Relaxed structures: amorphous Ti0.6Hf0.4O1.71N0.19 on 4H-SiC

The learned potential PET-MAD made the insulator by melting and quenching. DFT then relaxed each cell, the stacks only partly.

A periodic stack with two interfaces, and hydrogen caps where the channel is cut (C120H24Hf14N8O70Si120Ti21), relaxed in r2SCAN:
377
Lattice="9.2284 5.328 0 -9.2284 5.328 0 0 0 45.7187" pbc="T T T"
Si -0.014 0.008 0.011
Si -1.619 2.683 0.037
Si -6.172 5.351 0.018
Si -3.068 5.354 0.029
Si -1.55 8.009 0.017
Si 4.541 8.003 0.037
Si 1.506 8.016 0.067
C 4.592 4.449 0.537
C -0.028 1.8 0.57
C 3.078 1.789 0.623
C 1.544 4.424 0.611
C -4.625 4.461 0.592
C 7.664 4.468 0.586
C -0.021 7.084 0.593
C -1.556 4.447 0.655
C -7.708 4.463 0.66
C -3.074 7.114 0.66
C 3.039 7.114 0.669
C 6.096 7.118 0.652
Si -0.003 1.783 2.498
Si 3.078 1.781 2.51
Si -7.693 4.445 2.53
Si -4.614 4.443 2.51
Si -1.54 4.443 2.526
Si 1.543 4.435 2.503
Si 4.609 4.441 2.474
Si 7.683 4.447 2.499
Si -3.075 7.104 2.527
Si -0.005 7.094 2.503
Si 3.072 7.1 2.532
Si 6.14 7.104 2.523
C -1.538 0.888 3.142
C 1.538 0.888 3.142
C -6.152 3.552 3.142
C -3.076 3.552 3.142
C 0 3.552 3.142
C 3.076 3.552 3.142
C 6.152 3.552 3.142
C -4.614 6.216 3.142
C -1.538 6.216 3.142
C 1.538 6.216 3.142
C 4.614 6.216 3.142
C 0 8.88 3.142
Si -1.538 0.888 5.036
Si 1.538 0.888 5.036
Si -6.152 3.552 5.036
Si -3.076 3.552 5.036
Si 0 3.552 5.036
Si 3.076 3.552 5.036
Si 6.152 3.552 5.036
Si -4.614 6.216 5.036
Si -1.538 6.216 5.036
Si 1.538 6.216 5.036
Si 4.614 6.216 5.036
Si 0 8.88 5.036
C -3.076 1.776 5.666
C 0 1.776 5.666
C 3.076 1.776 5.666
C -7.69 4.44 5.666
C -4.614 4.44 5.666
C -1.538 4.44 5.666
C 1.538 4.44 5.666
C 4.614 4.44 5.666
C 7.69 4.44 5.666
C -3.076 7.104 5.666
C 0 7.104 5.666
C 3.076 7.104 5.666
Si -3.076 1.776 7.554
Si 0 1.776 7.554
Si 3.076 1.776 7.554
Si -7.69 4.44 7.554
Si -4.614 4.44 7.554
Si -1.538 4.44 7.554
Si 1.538 4.44 7.554
Si 4.614 4.44 7.554
Si 7.69 4.44 7.554
Si -3.076 7.104 7.554
Si 0 7.104 7.554
Si 3.076 7.104 7.554
C 0 0 8.178
C -4.614 2.664 8.178
C -1.538 2.664 8.178
C 1.538 2.664 8.178
C 4.614 2.664 8.178
C -6.152 5.328 8.178
C -3.076 5.328 8.178
C 0 5.328 8.178
C 3.076 5.328 8.178
C 6.152 5.328 8.178
C -1.538 7.992 8.178
C 1.538 7.992 8.178
Si 0 0 10.071
Si -4.614 2.664 10.071
Si -1.538 2.664 10.071
Si 1.538 2.664 10.071
Si 4.614 2.664 10.071
Si -6.152 5.328 10.071
Si -3.076 5.328 10.071
Si 0 5.328 10.071
Si 3.076 5.328 10.071
Si 6.152 5.328 10.071
Si -1.538 7.992 10.071
Si 1.538 7.992 10.071
C -3.076 1.776 10.702
C 0 1.776 10.702
C 3.076 1.776 10.702
C -7.69 4.44 10.702
C -4.614 4.44 10.702
C -1.538 4.44 10.702
C 1.538 4.44 10.702
C 4.614 4.44 10.702
C 7.69 4.44 10.702
C -3.076 7.104 10.702
C 0 7.104 10.702
C 3.076 7.104 10.702
H -3.076 1.776 11.772
H 0 1.776 11.772
H 3.076 1.776 11.772
H -7.69 4.44 11.772
H -4.614 4.44 11.772
H -1.538 4.44 11.772
H 1.538 4.44 11.772
H 4.614 4.44 11.772
H 7.69 4.44 11.772
H -3.076 7.104 11.772
H 0 7.104 11.772
H 3.076 7.104 11.772
H -3.076 1.776 15.632
H 0 1.776 15.632
H 3.076 1.776 15.632
H -7.69 4.44 15.632
H -4.614 4.44 15.632
H -1.538 4.44 15.632
H 1.538 4.44 15.632
H 4.614 4.44 15.632
H 7.69 4.44 15.632
H -3.076 7.104 15.632
H 0 7.104 15.632
H 3.076 7.104 15.632
C -3.076 1.776 16.702
C 0 1.776 16.702
C 3.076 1.776 16.702
C -7.69 4.44 16.702
C -4.614 4.44 16.702
C -1.538 4.44 16.702
C 1.538 4.44 16.702
C 4.614 4.44 16.702
C 7.69 4.44 16.702
C -3.076 7.104 16.702
C 0 7.104 16.702
C 3.076 7.104 16.702
Si 0 0 17.333
Si -4.614 2.664 17.333
Si -1.538 2.664 17.333
Si 1.538 2.664 17.333
Si 4.614 2.664 17.333
Si -6.152 5.328 17.333
Si -3.076 5.328 17.333
Si 0 5.328 17.333
Si 3.076 5.328 17.333
Si 6.152 5.328 17.333
Si -1.538 7.992 17.333
Si 1.538 7.992 17.333
C 0 0 19.227
C -4.614 2.664 19.227
C -1.538 2.664 19.227
C 1.538 2.664 19.227
C 4.614 2.664 19.227
C -6.152 5.328 19.227
C -3.076 5.328 19.227
C 0 5.328 19.227
C 3.076 5.328 19.227
C 6.152 5.328 19.227
C -1.538 7.992 19.227
C 1.538 7.992 19.227
Si -3.076 1.776 19.85
Si 0 1.776 19.85
Si 3.076 1.776 19.85
Si -7.69 4.44 19.85
Si -4.614 4.44 19.85
Si -1.538 4.44 19.85
Si 1.538 4.44 19.85
Si 4.614 4.44 19.85
Si 7.69 4.44 19.85
Si -3.076 7.104 19.85
Si 0 7.104 19.85
Si 3.076 7.104 19.85
C -3.076 1.776 21.738
C 0 1.776 21.738
C 3.076 1.776 21.738
C -7.69 4.44 21.738
C -4.614 4.44 21.738
C -1.538 4.44 21.738
C 1.538 4.44 21.738
C 4.614 4.44 21.738
C 7.69 4.44 21.738
C -3.076 7.104 21.738
C 0 7.104 21.738
C 3.076 7.104 21.738
Si -1.538 0.888 22.369
Si 1.538 0.888 22.369
Si -6.152 3.552 22.369
Si -3.076 3.552 22.369
Si 0 3.552 22.369
Si 3.076 3.552 22.369
Si 6.152 3.552 22.369
Si -4.614 6.216 22.369
Si -1.538 6.216 22.369
Si 1.538 6.216 22.369
Si 4.614 6.216 22.369
Si 0 8.88 22.369
C -1.538 0.888 24.262
C 1.538 0.888 24.262
C -6.152 3.552 24.262
C -3.076 3.552 24.262
C 0 3.552 24.262
C 3.076 3.552 24.262
C 6.152 3.552 24.262
C -4.614 6.216 24.262
C -1.538 6.216 24.262
C 1.538 6.216 24.262
C 4.614 6.216 24.262
C 0 8.88 24.262
Si -3.074 1.776 24.9
Si 0.009 1.77 24.881
Si -7.684 4.44 24.893
Si -4.614 4.431 24.874
Si -1.53 4.432 24.885
Si 1.547 4.436 24.887
Si 4.617 4.442 24.879
Si -6.155 7.097 24.874
Si -3.074 7.102 24.898
Si -0.004 7.109 24.923
Si 3.079 7.109 24.899
Si -1.536 9.759 24.931
C 0.036 1.753 26.746
C 4.632 4.443 26.747
C -6.145 7.082 26.74
C -3.055 1.775 26.799
C -7.659 4.433 26.776
C -4.595 4.416 26.752
C -1.501 4.412 26.769
C 1.574 4.428 26.777
C -3.08 7.083 26.795
C 3.09 7.115 26.794
C -0.002 7.106 26.854
C -1.523 9.741 26.889
Si -3.049 5.284 27.347
Si -1.48 2.623 27.401
Si 1.565 2.643 27.391
Si -4.588 2.668 27.418
Si 4.594 2.667 27.354
Si -9.177 5.323 27.416
Si -6.104 5.319 27.367
Si 0.034 5.303 27.371
Si 3.103 5.334 27.375
Si 6.151 5.324 27.419
Si -1.579 7.939 27.533
Si 1.556 8.002 27.456
O -1.29 2.45 29.013
O 1.597 2.582 29.037
O 4.395 2.744 28.951
O -3.057 5.075 28.957
O 0.123 5.225 28.996
O -5.973 5.299 29.043
O 3.201 5.48 29.024
O -4.562 2.667 29.126
O -8.981 5.381 29.056
O 5.978 5.403 29.062
O 1.6 8.171 29.083
O -1.819 7.774 29.183
Ti 4.598 6.2 29.921
Ti -0.095 1.742 30.25
Ti 3.205 2.038 30.201
Hf -7.504 4.438 30.316
Ti -4.196 4.582 30.313
Ti 0.285 4.905 30.735
O -4.234 6.414 30.791
Ti -2.471 7.257 30.847
O 1.657 1.04 31
O -1.232 0.795 31.329
O -0.037 3.291 31.3
O -2.873 4.15 31.448
O -0.802 6.316 31.396
N 3.326 3.258 31.492
O -5.762 4.042 31.503
O 4.4 5.899 31.659
O 1.672 5.551 31.824
O -2.46 8.806 31.803
N 0.427 9.093 31.79
Ti -1.002 10.044 32.426
Hf 0.822 7.26 32.504
Ti 3.34 4.608 32.571
O -2.885 6.602 32.91
Ti -2.563 4.832 33.131
Ti -5.686 4.041 33.544
O -6.106 5.817 33.612
O 2.507 7.743 33.603
O 0.169 0.624 33.66
Ti -3.221 8.365 33.77
O -3.969 3.964 33.925
O 4.555 4.055 33.869
O 1.661 3.271 34.11
O -1.066 4.483 34.052
Ti 1.721 1.465 34.155
O 0.084 7.04 34.238
N -1.671 9.421 34.306
Hf 0.367 4.231 35.402
N -3.056 7.408 35.429
Hf 8.75 5.293 35.502
O 2.191 5.439 35.567
Hf 1.833 7.476 35.61
Ti -1.191 7.569 35.627
O -6.131 3.823 35.654
O -7.655 6.119 35.938
O -0.487 2.336 35.951
O 0.393 8.898 36.038
N -0.178 6.092 36.513
O 4.118 3.851 37.068
O 1.242 3.599 37.336
Hf -6.357 5.006 37.306
Hf -3.801 7.805 37.316
O 8.195 5.491 37.434
O 2.492 7.15 37.53
O -1.674 7.981 37.48
Ti 0.293 2.031 37.619
Hf 2.663 5.057 37.552
O -4.844 6.149 37.552
Ti -0.206 6.767 38.25
O -7.705 6.125 38.494
Ti -1.341 9.487 38.723
O -0.757 2.569 38.988
O 6.014 3.773 39.055
O -6.377 3.923 39.13
O 3.865 5.717 39.247
O 1.208 5.798 39.224
N 0.234 8.475 39.245
O -1.297 5.875 39.386
Hf 2.668 7.223 39.802
Hf -8.041 4.836 40.085
O 8.4 5.338 40.075
Hf 5.048 4.586 40.658
Hf -0.985 1.933 40.791
Ti -0.19 5.75 40.829
O 6.312 6.068 41.238
O 0.857 1.327 41.49
O 0.087 4.043 41.471
O 3.289 4.041 41.46
O 1.448 6.537 41.61
O 3.918 7.315 41.583
O -3.24 8.438 41.677
O -2.282 3.174 41.772
O 1.83 9.582 41.875
O -1.612 6.109 41.994
Hf 1.812 4.15 42.763
Hf 5.755 7.199 42.823
Ti -7.705 5.655 43.024
Ti 2.609 7.184 43.034
Ti -2.904 7.378 43.032
Ti -1.511 4.507 43.102
N 2.845 5.556 43.93
O 1.679 2.558 44.004
N 0.022 4.913 43.989
O 6.068 5.622 44.031
O -1.914 2.786 44.124
O -9.124 5.363 44.076
O -6.259 5.421 44.099
O -2.915 5.428 44.075
O -4.408 7.799 44.068
O -1.62 8.049 44.093
O 4.336 7.963 44.096
O 1.53 8.1 44.158
Si 6.116 5.377 45.647
Si 1.551 2.653 45.684
Si -0.001 5.271 45.68
Si 3.033 5.368 45.664
Si -4.596 7.972 45.687

A periodic stack with two interfaces, and hydrogen caps where the channel is cut (C120H24Hf14N8O70Si120Ti21), relaxed in r2SCAN:
377
Lattice="9.2284 5.328 0 -9.2284 5.328 0 0 0 45.0255" pbc="T T T"
Si -3.063 5.322 0.024
Si -0.005 5.318 0.014
Si 3.061 5.319 0.043
Si -1.554 7.991 0.016
Si 1.518 7.98 0.038
Si -1.569 2.664 0.079
C -4.633 4.442 0.55
C 3.051 1.802 0.604
C 4.611 4.422 0.586
C 7.682 4.438 0.61
C 1.523 4.457 0.649
C -3.094 7.101 0.627
C -0.023 7.101 0.623
C 6.107 7.089 0.626
C 1.514 9.773 0.586
C -0.009 1.787 0.659
C -1.542 4.448 0.658
C 3.056 7.099 0.665
Si 0.003 1.776 2.52
Si 3.072 1.784 2.503
Si -7.696 4.442 2.501
Si -4.616 4.438 2.491
Si -1.535 4.442 2.53
Si 1.532 4.443 2.525
Si 4.616 4.434 2.502
Si 7.69 4.44 2.505
Si -3.081 7.104 2.517
Si -0.004 7.101 2.518
Si 3.075 7.102 2.529
Si 6.139 7.096 2.51
C -1.538 0.888 3.142
C 1.538 0.888 3.142
C -6.152 3.552 3.142
C -3.076 3.552 3.142
C 0 3.552 3.142
C 3.076 3.552 3.142
C 6.152 3.552 3.142
C -4.614 6.216 3.142
C -1.538 6.216 3.142
C 1.538 6.216 3.142
C 4.614 6.216 3.142
C 0 8.88 3.142
Si -1.538 0.888 5.036
Si 1.538 0.888 5.036
Si -6.152 3.552 5.036
Si -3.076 3.552 5.036
Si 0 3.552 5.036
Si 3.076 3.552 5.036
Si 6.152 3.552 5.036
Si -4.614 6.216 5.036
Si -1.538 6.216 5.036
Si 1.538 6.216 5.036
Si 4.614 6.216 5.036
Si 0 8.88 5.036
C -3.076 1.776 5.666
C 0 1.776 5.666
C 3.076 1.776 5.666
C -7.69 4.44 5.666
C -4.614 4.44 5.666
C -1.538 4.44 5.666
C 1.538 4.44 5.666
C 4.614 4.44 5.666
C 7.69 4.44 5.666
C -3.076 7.104 5.666
C 0 7.104 5.666
C 3.076 7.104 5.666
Si -3.076 1.776 7.554
Si 0 1.776 7.554
Si 3.076 1.776 7.554
Si -7.69 4.44 7.554
Si -4.614 4.44 7.554
Si -1.538 4.44 7.554
Si 1.538 4.44 7.554
Si 4.614 4.44 7.554
Si 7.69 4.44 7.554
Si -3.076 7.104 7.554
Si 0 7.104 7.554
Si 3.076 7.104 7.554
C 0 0 8.178
C -4.614 2.664 8.178
C -1.538 2.664 8.178
C 1.538 2.664 8.178
C 4.614 2.664 8.178
C -6.152 5.328 8.178
C -3.076 5.328 8.178
C 0 5.328 8.178
C 3.076 5.328 8.178
C 6.152 5.328 8.178
C -1.538 7.992 8.178
C 1.538 7.992 8.178
Si 0 0 10.071
Si -4.614 2.664 10.071
Si -1.538 2.664 10.071
Si 1.538 2.664 10.071
Si 4.614 2.664 10.071
Si -6.152 5.328 10.071
Si -3.076 5.328 10.071
Si 0 5.328 10.071
Si 3.076 5.328 10.071
Si 6.152 5.328 10.071
Si -1.538 7.992 10.071
Si 1.538 7.992 10.071
C -3.076 1.776 10.702
C 0 1.776 10.702
C 3.076 1.776 10.702
C -7.69 4.44 10.702
C -4.614 4.44 10.702
C -1.538 4.44 10.702
C 1.538 4.44 10.702
C 4.614 4.44 10.702
C 7.69 4.44 10.702
C -3.076 7.104 10.702
C 0 7.104 10.702
C 3.076 7.104 10.702
H -3.076 1.776 11.772
H 0 1.776 11.772
H 3.076 1.776 11.772
H -7.69 4.44 11.772
H -4.614 4.44 11.772
H -1.538 4.44 11.772
H 1.538 4.44 11.772
H 4.614 4.44 11.772
H 7.69 4.44 11.772
H -3.076 7.104 11.772
H 0 7.104 11.772
H 3.076 7.104 11.772
H -3.076 1.776 15.632
H 0 1.776 15.632
H 3.076 1.776 15.632
H -7.69 4.44 15.632
H -4.614 4.44 15.632
H -1.538 4.44 15.632
H 1.538 4.44 15.632
H 4.614 4.44 15.632
H 7.69 4.44 15.632
H -3.076 7.104 15.632
H 0 7.104 15.632
H 3.076 7.104 15.632
C -3.076 1.776 16.702
C 0 1.776 16.702
C 3.076 1.776 16.702
C -7.69 4.44 16.702
C -4.614 4.44 16.702
C -1.538 4.44 16.702
C 1.538 4.44 16.702
C 4.614 4.44 16.702
C 7.69 4.44 16.702
C -3.076 7.104 16.702
C 0 7.104 16.702
C 3.076 7.104 16.702
Si 0 0 17.333
Si -4.614 2.664 17.333
Si -1.538 2.664 17.333
Si 1.538 2.664 17.333
Si 4.614 2.664 17.333
Si -6.152 5.328 17.333
Si -3.076 5.328 17.333
Si 0 5.328 17.333
Si 3.076 5.328 17.333
Si 6.152 5.328 17.333
Si -1.538 7.992 17.333
Si 1.538 7.992 17.333
C 0 0 19.227
C -4.614 2.664 19.227
C -1.538 2.664 19.227
C 1.538 2.664 19.227
C 4.614 2.664 19.227
C -6.152 5.328 19.227
C -3.076 5.328 19.227
C 0 5.328 19.227
C 3.076 5.328 19.227
C 6.152 5.328 19.227
C -1.538 7.992 19.227
C 1.538 7.992 19.227
Si -3.076 1.776 19.85
Si 0 1.776 19.85
Si 3.076 1.776 19.85
Si -7.69 4.44 19.85
Si -4.614 4.44 19.85
Si -1.538 4.44 19.85
Si 1.538 4.44 19.85
Si 4.614 4.44 19.85
Si 7.69 4.44 19.85
Si -3.076 7.104 19.85
Si 0 7.104 19.85
Si 3.076 7.104 19.85
C -3.076 1.776 21.738
C 0 1.776 21.738
C 3.076 1.776 21.738
C -7.69 4.44 21.738
C -4.614 4.44 21.738
C -1.538 4.44 21.738
C 1.538 4.44 21.738
C 4.614 4.44 21.738
C 7.69 4.44 21.738
C -3.076 7.104 21.738
C 0 7.104 21.738
C 3.076 7.104 21.738
Si -1.538 0.888 22.369
Si 1.538 0.888 22.369
Si -6.152 3.552 22.369
Si -3.076 3.552 22.369
Si 0 3.552 22.369
Si 3.076 3.552 22.369
Si 6.152 3.552 22.369
Si -4.614 6.216 22.369
Si -1.538 6.216 22.369
Si 1.538 6.216 22.369
Si 4.614 6.216 22.369
Si 0 8.88 22.369
C -1.538 0.888 24.262
C 1.538 0.888 24.262
C -6.152 3.552 24.262
C -3.076 3.552 24.262
C 0 3.552 24.262
C 3.076 3.552 24.262
C 6.152 3.552 24.262
C -4.614 6.216 24.262
C -1.538 6.216 24.262
C 1.538 6.216 24.262
C 4.614 6.216 24.262
C 0 8.88 24.262
Si 0.008 1.774 24.909
Si -7.691 4.441 24.908
Si -4.612 4.439 24.907
Si -1.535 4.44 24.876
Si 1.542 4.44 24.883
Si 4.616 4.435 24.912
Si -6.145 7.104 24.89
Si -3.071 7.104 24.883
Si -0.001 7.104 24.888
Si 3.077 7.103 24.876
Si 6.153 7.099 24.896
Si -1.536 9.763 24.886
C -1.52 4.436 26.744
C 3.089 7.103 26.738
C 0.027 1.772 26.823
C -7.687 4.44 26.815
C -4.601 4.434 26.82
C 1.564 4.445 26.754
C 4.632 4.428 26.841
C -6.119 7.098 26.764
C -3.049 7.103 26.766
C 0.007 7.107 26.782
C 6.163 7.091 26.797
C -1.527 9.754 26.761
Si -1.526 2.665 27.366
Si 1.592 2.676 27.414
Si -6.147 5.333 27.426
Si -3.044 5.326 27.395
Si 0.028 5.316 27.381
Si 3.087 5.346 27.396
Si 6.189 5.314 27.423
Si -4.577 7.957 27.418
Si -1.525 7.994 27.39
Si 1.564 7.98 27.378
Si 4.612 7.972 27.403
Si -0.013 10.642 27.45
O -1.575 2.801 29.008
O -6.176 5.464 29.047
O 3.022 5.467 29.039
O 1.569 7.854 29.016
O 4.486 7.854 29.03
N 1.826 2.81 29.108
O 6.348 5.238 29.061
O 9.005 5.236 29.069
N 0.059 5.3 29.111
N -2.865 5.433 29.12
O -4.431 7.759 29.081
O -1.536 8.006 29.108
Ti -1.464 4.319 29.981
Ti 1.701 4.362 30.147
Ti -3.002 6.916 30.198
Ti 7.619 4.685 30.266
Hf -6.125 6.974 30.313
Hf 0.185 7.096 30.335
Ti 3.333 7.155 30.288
O 1.772 6.221 31.096
N 0.13 3.795 31.232
O 2.957 8.661 31.227
O -0.066 8.967 31.157
O 3.102 3.626 31.31
O -1.478 6.18 31.302
O 6.308 3.769 31.373
O -4.327 6.429 31.423
O 4.692 6.359 31.425
O -1.448 0.953 31.476
O -2.459 3.657 31.579
N -7.55 6.256 31.643
Ti 1.551 9.683 31.801
Ti -2.996 1.962 31.903
Ti 0.185 2.009 31.886
Hf 4.618 4.216 32.484
Hf -0.689 4.641 32.983
Hf -3.936 6.111 33.495
O 1.342 9.401 33.5
N 0.08 2.773 33.62
O 0.418 6.145 33.564
O -4.63 7.947 33.597
O -3.069 2.033 33.669
N -5.022 4.491 33.892
O -2.402 4.854 34.079
O 4.351 5.25 34.176
Ti -3.785 3.377 34.703
Hf -6.744 4.106 35.128
Ti 0.673 2 35.22
O -7.117 6.143 35.199
Ti 0.461 6.642 35.299
O -1.455 7.142 35.476
O -3.849 6.439 35.691
O 3.932 7.929 35.684
O 1.093 8.223 35.844
O -0.828 1.368 35.943
O -0.341 4.961 36.03
O 2.014 5.699 36.008
Hf 3.997 5.415 36.098
O 4.693 3.466 36.371
O 1.724 2.915 36.455
O -3.144 3.875 36.452
Ti -2.098 5.457 36.541
Ti -2.692 8.117 36.511
Hf -5.662 6.993 36.554
O -5.748 4.867 36.968
O 5.487 6.478 37.025
O 7.361 4.297 37.129
Ti 7.248 6.092 37.231
Ti -4.857 3.338 37.499
Hf 1.108 4.566 37.592
N -2.415 6.891 37.866
O 3.151 4.736 38.109
O -1.151 4.678 38.325
O 0.771 6.382 38.421
O 3.089 7.848 38.388
O -5.684 7.285 38.493
O -1.444 1.642 38.697
O -3.76 3.748 39.131
Hf -1.055 6.605 39.389
Ti 3.284 3.426 39.465
O 1.289 3.765 39.494
Hf -1.642 3.269 39.713
Ti 1.853 7.224 39.717
O 0.331 7.97 40.182
O 4.751 3.767 40.546
Ti -4.427 3.685 40.864
O -0.902 5.084 40.902
O 7.326 4.997 40.983
O -2.231 7.247 41.02
O 3.249 8.05 40.96
O -0.328 2.485 41.13
O 1.975 5.854 41.103
O 2.581 2.536 41.188
O -4.704 5.492 41.207
O -2.935 2.743 41.259
Hf 1.032 3.897 41.667
Hf 6.24 3.687 41.82
Hf -1.415 1.153 42.231
Ti -5.616 6.716 42.183
Ti -1.556 6.144 42.438
Ti 2.854 6.976 42.534
O 6.231 5.254 43.339
O -4.557 7.877 43.298
O 4.353 7.856 43.348
O -0.136 0.171 43.379
O 1.425 2.894 43.397
O -0.052 5.342 43.353
O -2.881 5.401 43.386
O 3.044 5.361 43.423
O -6.283 5.552 43.384
O 1.559 7.841 43.415
O -1.613 7.865 43.376
O -1.651 2.654 43.518
Si -0.025 0.036 44.996
Si 1.488 2.705 45.007
Si 6.145 5.319 44.995
Si -6.196 5.36 45.015
Si -4.624 7.972 44.997
Si 4.571 7.967 44.985
